Relaxed structures: amorphous La39Sc34Hf27 oxynitride with 11% N

A learned potential made each cell by melting and quenching, and DFT then relaxed it at 0 K.

A cell of the glass, with its volume free (Hf11La16N7O55Sc13), relaxed in r2SCAN+rVV10:
102
Lattice="11.4876 0 0 0 11.4876 0 0 0 11.4876" pbc="T T T"
O 1.469 6.219 0.048
Hf 7.904 6.469 0.164
O 2.554 2.434 0.546
N 9.78 10.237 0.555
Hf 1.849 7.987 0.73
O 6.55 5.158 0.792
Sc 10.107 8.258 0.819
Sc 1.918 4.415 0.944
N 7.607 8.261 1.136
O 9.665 6.121 1.245
La 5.251 10.096 1.164
Hf 4.536 2.57 1.398
La 8.8 0.428 1.476
O 4.345 0.63 1.799
La 1.63 0.832 2.028
O 3.59 4.265 2.075
La 5.003 6.201 2.097
O 2.776 7.031 2.217
N 0.158 8.146 2.279
O 0.826 4.468 2.585
Sc 11.093 6.077 2.688
O 7.099 10.752 2.812
O 5.751 2.857 2.914
O 5.237 8.547 2.855
O 10.741 0.353 2.99
Hf 7.365 8.613 3.165
Hf 11.193 9.855 3.483
N 1.743 10.491 3.482
O 7.028 6.491 3.572
O 9.224 9.168 3.727
O 2.743 1.772 3.936
La 5.979 0.976 4.03
La 3.014 8.447 3.987
Sc 8.257 4.923 4.178
O 10.074 5.675 4.341
La 2.685 4.177 4.384
O 4.456 5.748 4.395
O 8.564 2.922 4.597
O 4.509 10.784 4.622
La 10.674 1.808 4.957
Hf 2.704 0.065 5.072
O 6.945 8.462 5.321
Hf 5.847 6.644 5.455
O 11.058 9.939 5.481
O 0.642 3.517 5.642
O 1.779 6.732 5.694
O 7.363 5.228 5.906
O 4.345 8.025 5.9
O 2.235 9.685 6.041
O 1.059 0.813 6.165
La 8.933 9.466 6.269
O 6.113 1.157 6.398
O 3.648 3.131 6.537
La 11.276 5.585 6.558
O 9.487 0.808 6.7
La 5.419 9.985 6.789
La 7.783 2.9 6.932
O 3.544 0.083 7.052
Hf 2.628 7.931 7.097
Sc 0.692 10.442 7.056
Sc 1.577 2.598 7.296
O 9.792 7.589 7.329
O 5.476 6.103 7.441
Hf 4.561 1.737 7.663
O 9.406 4.467 7.657
O 1.918 4.455 7.923
O 7.337 9.165 7.978
Sc 4.033 4.788 8.075
O 1.032 8.729 8.135
La 7.801 6.458 8.159
O 4.069 8.951 8.413
O 11.428 2.453 8.518
Sc 10.157 0.876 8.573
O 2.935 6.652 8.555
N 5.829 3.065 8.689
O 2.819 1.849 8.946
O 0.742 11.439 8.901
O 11.366 6.014 9.029
O 5.325 0.208 9.103
Sc 10.866 7.933 9.075
O 9.971 10.239 9.051
O 8.442 1.825 9.191
La 3.059 10.695 9.507
Sc 1.722 5.44 9.654
La 10.103 4.005 9.817
Sc 4.432 7.395 9.836
Hf 6.603 1.474 9.946
O 7.967 5.039 10.041
N 4.087 5.168 10.192
O 6.461 7.291 10.174
La 7.826 9.503 10.184
Sc 1.288 1.915 10.283
O 9.253 7.581 10.34
Sc 5.937 4.429 10.433
O 0.835 3.839 10.713
Hf 11.26 10.705 10.698
O 10.74 1.22 10.88
O 0.264 8.68 10.93
N 3.598 8.733 11.304
O 7.066 11.478 11.34
O 5.897 2.603 11.429
O 1.613 11.316 11.385

A cell of the glass, with its volume free (Hf11La15N7O55Sc14), relaxed in r2SCAN+rVV10:
102
Lattice="11.3959 0 0 0 11.3959 0 0 0 11.3959" pbc="T T T"
O 0.756 1.301 0.026
N 11.129 3.869 0.176
Sc 10.738 11.264 0.298
O 8.636 5.453 0.518
O 4.824 1.318 0.604
Sc 5.073 8.985 0.567
Hf 9.171 3.387 0.888
Sc 1.254 5.22 0.967
O 2.404 3.399 1.101
La 7.191 0.37 1.21
O 5.734 7.281 1.249
La 1.442 8.44 1.169
O 3.407 9.877 1.209
O 11.145 6.671 1.375
O 10.111 1.69 1.6
Hf 0.705 2.431 1.811
O 5.232 4.11 1.917
O 11.003 10.237 2.015
O 7.542 2.552 2.094
N 8.609 8.292 2.071
O 2.155 0.879 2.182
Sc 3.831 2.252 2.167
O 5.994 9.861 2.218
O 2.623 6.198 2.271
Hf 9.37 6.461 2.286
Sc 4.615 6.073 2.461
O 0.62 4.302 2.891
O 9.22 4.301 2.919
Sc 6.913 4.166 3.149
O 7.231 6.137 3.125
Hf 6.823 8.132 3.112
O 8.284 11.313 3.16
Sc 9.384 9.705 3.306
O 1.848 9.233 3.429
Sc 0.868 11.037 3.393
La 4.026 10.392 3.521
O 4.84 1.257 3.648
O 0.132 1.648 3.808
O 2.864 2.986 3.947
O 4.887 7.772 3.858
La 8.987 1.909 4.026
Sc 2.279 4.947 3.995
O 4.398 4.989 4.177
O 10.302 6.69 4.246
Sc 10.621 4.704 4.455
O 7.82 8.958 4.746
O 6.73 3.098 4.838
O 10.863 10.079 4.755
O 2.19 0.125 4.897
Sc 4.702 2.943 4.961
Hf 1.523 2.153 5.22
La 0.837 8.106 5.226
O 2.213 6.295 5.528
O 9.427 3.826 5.745
N 0.813 3.987 5.732
O 9.107 0.475 5.918
La 4.67 6.542 5.928
O 6.918 6.154 6.184
O 4.475 10.242 6.233
La 7.162 10.727 6.221
O 3.263 1.848 6.534
O 4.759 4.109 6.616
Hf 10.816 10.962 6.581
O 0.423 1.304 6.75
La 8.686 7.258 6.836
Hf 2.796 11.137 6.854
N 1.183 9.839 7.011
Sc 10.473 2.878 7.249
La 7.12 4.058 7.203
Sc 1.194 5.346 7.216
O 11.308 6.939 7.377
O 7.173 8.81 7.742
O 8.575 2.477 7.77
O 9.841 9.857 7.923
O 3.669 7.47 7.955
Hf 3.71 3.098 8.105
O 2.816 4.892 8.356
O 11.372 4.181 8.512
O 7.374 11.346 8.486
La 4.947 9.295 8.594
O 8.248 5.725 8.714
O 5.474 2.768 8.839
O 3.399 10.987 8.775
La 0.447 8.727 8.954
O 10.594 1.577 9.114
Hf 8.613 1.37 9.419
O 2.509 2.279 9.502
Hf 8.311 9.7 9.464
Hf 3.358 6.449 9.674
O 9.362 8.001 9.855
Sc 0.59 2.735 9.976
La 10.42 5.773 10.055
O 5.069 5.533 10.271
O 3.927 8.254 10.465
O 6.572 9.189 10.515
N 1.48 6.522 10.554
La 7.143 6.723 10.62
N 7.964 2.649 10.816
N 8.9 11.11 10.81
O 0.806 10.012 10.868
La 2.788 0.293 10.994
La 5.705 3.328 11.061

A cell of the glass, with its volume free (Hf10La15N6O53Sc13), relaxed in r2SCAN+rVV10:
97
Lattice="11.2316 0 0 0 11.2316 0 0 0 11.2316" pbc="T T T"
Hf 2.32 10.173 0.139
O 6.394 0.85 0.239
La 4.346 4.974 0.175
O 2.372 3.476 0.391
O 9.238 2.806 0.61
Hf 7.551 6.289 0.552
La 6.013 9.338 0.599
Sc 9.485 8.792 0.688
La 0.82 6.353 0.94
O 3.447 0.301 1.084
La 10.398 0.961 1.229
O 5.569 6.711 1.311
Sc 9.55 4.289 1.782
O 7.904 8.275 1.84
O 2.893 5.879 1.895
N 1.764 9.251 1.924
Hf 5.461 1.356 1.957
O 4.842 3.344 1.99
O 10.46 7.486 2.146
O 10.001 10.127 2.279
O 7.956 5.403 2.39
O 0.192 4.669 2.548
La 3.784 7.803 2.609
La 2.471 3.315 2.714
O 5.778 10.612 2.695
O 7.149 1.778 2.922
O 0.937 1.432 3.109
Sc 2.474 11.043 3.113
Hf 0.15 8.974 3.295
Sc 8.564 7.026 3.485
O 3.923 1.232 3.604
O 9.567 3.305 3.648
La 5.896 5.14 3.621
La 7.902 10.092 3.641
N 6.68 7.324 4.09
O 3.725 9.648 4.404
N 1.021 10.4 4.489
Hf 8.108 2.333 4.595
O 1.847 4.457 4.641
Hf 11.028 4.458 4.622
O 9.624 8.537 4.568
O 4.015 6.328 4.654
O 1.022 7.599 4.696
Sc 4.937 0.085 4.919
N 9.223 0.498 4.896
Hf -0.001 0.872 4.942
O 9.449 5.794 4.984
O 6.413 1.313 5.438
O 7.021 4.033 5.393
Sc 2.172 6.178 5.569
O 11.186 2.801 5.698
La 5.278 8.096 5.686
O 6.689 10.003 5.809
Hf 10.466 7.398 6.016
O 0.318 5.688 6.448
La 2.091 9.63 6.407
O 3.825 0.16 6.649
Sc 7.9 0.204 6.652
O 8.41 2.258 6.713
O 0.822 0.55 6.904
Sc 8.041 5.201 6.928
O 6.493 6.542 7.037
Sc 6.303 2.589 7.062
O 4.271 3.047 7.073
O 2.971 7.017 7.271
O 0.144 8.55 7.385
Sc 2.757 1.787 7.474
O 9.092 7.034 7.484
La 4.721 5.236 7.665
La 10.528 2.497 7.92
O 4.616 8.954 8.003
O 6.446 0.885 8.171
O 6.799 4.156 8.198
O 8.634 10.45 8.259
O 9.487 4.505 8.415
La 7.252 8.364 8.419
Sc 4.788 10.919 8.471
O 1.509 2.791 8.712
La 10.829 6.338 9.057
La 10.941 10.181 9.125
O 3.481 1.016 9.222
Hf 3.252 7.815 9.253
O 2.108 9.539 9.309
O 8.834 1.928 9.456
O 4.713 6.438 9.569
O 6.238 10.084 9.722
Hf 7.642 0.417 9.907
O 1.874 6.514 10.014
Sc 8.419 3.867 10.137
Sc 2.128 1.935 10.417
O 10.792 8.297 10.469
O 7.72 7.917 10.574
N 0.817 0.376 10.874
O 6.743 4.688 10.956
O 9.012 10.62 11.027
N 9.468 5.519 11.193
O 3.829 8.712 11.166

A cell of the glass, with its volume free (Hf11La15N7O55Sc14), relaxed in r2SCAN+rVV10:
102
Lattice="11.4691 0 0 0 11.4691 0 0 0 11.4691" pbc="T T T"
O 0.872 2.819 0.025
O 10.006 7.588 0.179
Sc 0.574 0.785 0.478
Hf 9.396 2.737 0.489
Hf 2.788 9.375 0.519
O 5.416 0.501 0.72
O 2.965 5.165 0.666
Hf 8.167 7.978 0.846
O 6.04 7.635 0.916
O 1.122 8.289 0.868
Sc 6.262 2.439 0.997
O 6.283 4.599 0.981
O 9.45 4.685 1.032
Sc 2.385 3.311 1.222
Hf 4.799 5.972 1.185
N 8.172 9.984 1.345
O 2.104 1.294 1.647
Sc 1.479 6.317 1.559
O 3.398 7.543 1.577
O 10.655 1.929 1.795
N 8.007 2.24 1.92
O 4.329 2.828 1.948
O 11.392 11.048 2.023
O 3.437 10.286 2.109
Sc 3.926 0.872 2.376
La 5.929 9.824 2.389
O 8.206 7.104 2.637
La 9.172 0.153 2.692
N 1.549 4.262 2.839
La 7.961 4.673 2.975
O 4.787 5.662 3.176
La 0.651 9.334 3.217
O 5.736 0.436 3.392
O 1.006 7.002 3.381
La 0.72 1.866 3.564
O 10.068 5.197 4.085
La 3.688 7.498 4.128
O 3.083 1.336 4.191
La 3.767 3.852 4.245
O 5.631 8.904 4.425
O 10.159 9.383 4.383
O 6.678 3.161 4.543
Hf 0.631 5.252 4.508
La 9.085 7.258 4.839
O 2.287 9.574 4.918
O 8.225 0.183 4.982
Hf 6.551 1.194 5.055
O 2.557 5.719 5.289
O 7.265 5.83 5.296
O 0.769 3.324 5.377
O 0.193 0.534 5.453
Sc 3.113 11.362 5.67
O 5.092 0.251 6.129
O 11.267 6.534 6.152
O 4.784 4.087 6.347
Hf 6.93 4.197 6.336
La 9.825 10.549 6.319
O 4.074 7.729 6.455
La 5.742 9.304 6.65
Hf 0.537 1.941 6.92
O 6.803 2.111 6.95
La 1.773 8.315 6.901
O 8.308 8.757 6.91
O 2.531 1.319 6.995
O 8.783 4.205 7.138
Sc 10.415 5.282 7.477
O 3.29 10.159 7.471
O 10.137 1.048 7.663
La 4.384 5.914 7.748
O 0.101 3.755 7.805
La 4.535 2.304 7.91
O 0.606 10.091 8.092
O 6.291 4.345 8.422
O 6.147 7.607 8.365
La 8.386 2.34 8.698
Sc 8.354 8.076 8.834
O 10.057 6.702 8.922
Hf 2.323 11.263 8.912
N 0.97 1.374 9.019
O 2.242 7.303 8.997
O 2.743 4.138 9.113
Sc 10.906 0.031 9.219
O 9.718 9.764 9.41
O 4.056 0.712 9.495
O 7.174 0.351 9.624
Sc 0.82 3.324 9.628
O 10.034 3.786 10.037
La 0.195 8.397 10.146
Sc 2.634 5.74 10.222
Hf 5.641 7.926 10.306
Sc 6.622 4.845 10.375
N 4.8 6.018 10.405
N 7.318 9.033 10.39
Sc 5.482 11.201 10.419
O 7.926 6.345 10.542
O 4.335 9.42 10.641
O 9.901 0.857 10.831
O 7.428 2.945 10.782
Hf 9.981 5.675 10.838
N 1.534 10.561 10.753
Sc 8.434 10.685 10.757
O 0.599 5.83 10.974

A cell of the glass, with its volume free (Hf11La16N7O55Sc13), relaxed in r2SCAN+rVV10:
102
Lattice="11.3202 0 0 0 11.3202 0 0 0 11.3202" pbc="T T T"
O 2.14 6.197 0.103
La 9.524 11.143 0.051
O 2.096 2.335 0.219
O 5.153 8.593 0.155
O 9.968 5.376 0.282
Hf 8.703 3.505 0.407
O 4.671 0.252 0.659
La 0.913 8.525 0.715
N 8.075 1.634 0.817
La 6.99 6.788 0.829
O 10.052 8.967 0.828
O 0.431 0.271 1.158
Sc 3.915 2.015 1.207
Sc 0.333 2.319 1.281
O 7.503 4.593 1.648
Hf 5.057 9.929 2
O 9.939 3.36 2.131
O 1.145 4.143 2.09
La 3.148 5.444 2.054
O 2.897 10.065 2.095
Hf 10.668 5.132 2.254
N 5.324 2.741 2.475
O 6.651 8.552 2.465
Sc 7.142 1.374 2.603
O 9.202 6.58 2.682
O 5.389 5.978 2.754
O 1.617 7.14 2.793
Hf 1.473 0.104 2.898
O 2.867 1.727 2.97
La 9.406 8.99 3.057
Hf 6.417 4.23 3.327
O 8.459 0.012 3.412
O 0.338 1.747 3.405
N 0.392 9.765 3.42
N 5.751 11.305 3.401
Sc 2.413 8.775 3.588
O 4.4 8.745 3.766
O 7.758 2.788 4.046
Sc 4.492 1.777 4.217
Sc 1.536 3.249 4.231
Hf 5.927 7.412 4.159
O 2.57 5.017 4.297
N 10.818 4.947 4.449
Sc 9.133 6.134 4.621
La 9.773 1.72 4.75
O 7.129 5.632 4.814
Sc 0.984 6.551 4.838
N 10.521 7.734 4.923
Hf 7.157 10.559 4.879
O 2.005 11.071 5.02
O 5.328 3.521 5.077
N 7.4 8.443 5.194
O 1.872 8.388 5.512
Hf 0.307 9.813 5.485
O 9.461 10.17 5.492
O 2.997 2.409 5.572
O 4.793 7.023 5.842
O 0.561 2.913 6.045
O 5.477 10.918 6.088
O 7.891 0.669 6.239
La 3.692 4.795 6.39
Sc 9.269 8.241 6.367
La 7.16 3.422 6.547
O 11.067 0.436 6.604
Sc 1.732 1.208 6.638
Hf 10.914 4.631 6.63
O 1.308 5.689 6.631
La 3.871 9.339 6.553
O 9.425 3.156 6.791
O 9.231 6.154 6.94
La 6.676 7.099 7.398
O 10.77 9.125 7.388
Hf 9.339 10.827 7.58
Sc 6.385 0.429 7.669
O 5.95 4.995 7.777
O 2.218 10.599 7.759
O 7.93 9.442 7.894
O 5.831 2.262 8.144
O 4.973 8.265 8.413
O 1.698 1.976 8.592
La 10.548 2.143 8.68
O 11.065 4.51 8.711
O 8.329 0.806 8.819
O 3.54 4.983 8.887
Sc 0.742 9.563 8.865
O 5.306 10.891 9.124
O 10.692 10.976 9.271
Hf 5.425 4.244 9.626
La 9.837 6.507 9.572
O 7.547 7.382 9.849
O 0.248 7.861 9.818
La 3.06 0.366 9.87
Sc 6.417 9.228 9.883
La 1.786 4.082 10.01
La 3.668 7.327 10.096
O 7.394 3.779 10.165
O 2.201 9.596 10.36
La 6.471 1.253 10.54
O 4.509 2.752 10.614
O 10.482 2.546 10.934
O 5.19 5.692 10.98
O 7.369 10.361 11.11

A cell of the glass, with its volume free (Hf10La15N6O53Sc13), relaxed in r2SCAN+rVV10:
97
Lattice="11.2876 0 0 0 11.2876 0 0 0 11.2876" pbc="T T T"
La 8.552 1.353 0.29
Hf 10.157 4.338 0.315
O 0.828 9.137 0.324
Hf 5.494 10.809 0.265
N 0.829 4.547 0.684
O 5.231 5.284 0.749
La 4.526 2.991 0.76
O 1.754 1.37 0.908
Hf 3.023 8.974 0.921
O 5.057 8.829 1.04
Hf 0.508 11.082 1.072
N 8.334 5.38 1.269
O 7.144 11.06 1.449
O 9.465 7.923 1.711
O 4.598 0.466 1.909
N 9.729 2.956 1.913
O 10.073 0.084 1.985
O 6.586 2.581 1.987
La 0.486 7.571 2.297
O 2.048 10.269 2.298
Sc 8.007 3.836 2.618
La 5.172 6.756 2.686
O 2.977 7.787 2.682
Sc 2.838 0.96 2.759
N 3.369 2.94 2.813
La 8.567 9.755 2.792
La 1.039 3.806 3.005
Sc 6.16 0.983 3.24
O 0.86 1.3 3.44
Sc 10.054 1.562 3.492
O 11.22 5.862 3.659
O 7.032 7.929 3.777
O 10.732 8.899 3.784
O 8.101 1.047 4
La 9.003 6.664 4.01
O 5.172 5.101 4.244
O 8.153 4.596 4.476
La 3.062 9.26 4.543
Hf 4.162 3.502 4.621
O 5.492 10.432 4.589
O 3.015 0.437 4.794
O 10.658 3.097 4.814
O 5.398 1.864 4.921
O 2.402 4.531 4.954
O 8.384 9.689 5.131
O 4.829 7.837 5.234
O 10.367 0.319 5.263
Hf 1.068 0.718 5.393
Hf 6.495 8.947 5.541
Sc 10.432 9.391 5.718
Sc 8.374 0.322 5.94
Sc 9.094 3.548 5.895
O 2.047 7.492 5.911
O 1.113 10.028 5.937
La 0.511 5.565 6.032
O 10.003 7.422 6.061
Sc 4.713 0.326 6.184
La 3.92 6.075 6.494
O 1.333 2.014 6.829
O 4.275 3.73 6.822
O 6.64 11.035 6.99
O 8.535 2.016 7.052
O 9.817 4.828 7.14
O 3.564 10.119 7.195
O 7.175 8.308 7.41
O 9.543 10.437 7.488
Hf 2.048 8.653 7.601
O 1.839 4.797 7.813
O 4.174 1.352 7.942
Hf 2.766 3 8.014
La 9.13 6.806 8.177
N 3.385 7.349 8.425
La 10.645 1.145 8.505
O 0.419 7.714 8.529
La 6.549 1.954 8.578
Hf 7.864 9.907 8.683
O 1.27 10.246 8.718
Sc 3.004 11.251 8.972
O 1.738 1.556 9.264
O 8.207 0.532 9.423
N 9.102 8.728 9.802
Sc 11.09 9.31 9.802
La 1.65 5.991 9.876
O 6.22 9.795 9.913
O 3.003 3.68 9.994
O 7.209 6.525 10.003
La 5.099 7.719 9.952
O 10.585 2.831 10.294
O 7.486 3.242 10.296
O 10.193 6.067 10.412
O 5.481 1.273 10.61
O 10.807 11.279 10.619
O 3.536 10.336 10.744
Sc 1.329 2.754 10.845
Sc 6.955 4.939 11.138
O 2.971 7.301 11.218
Sc 8.81 7.23 11.277
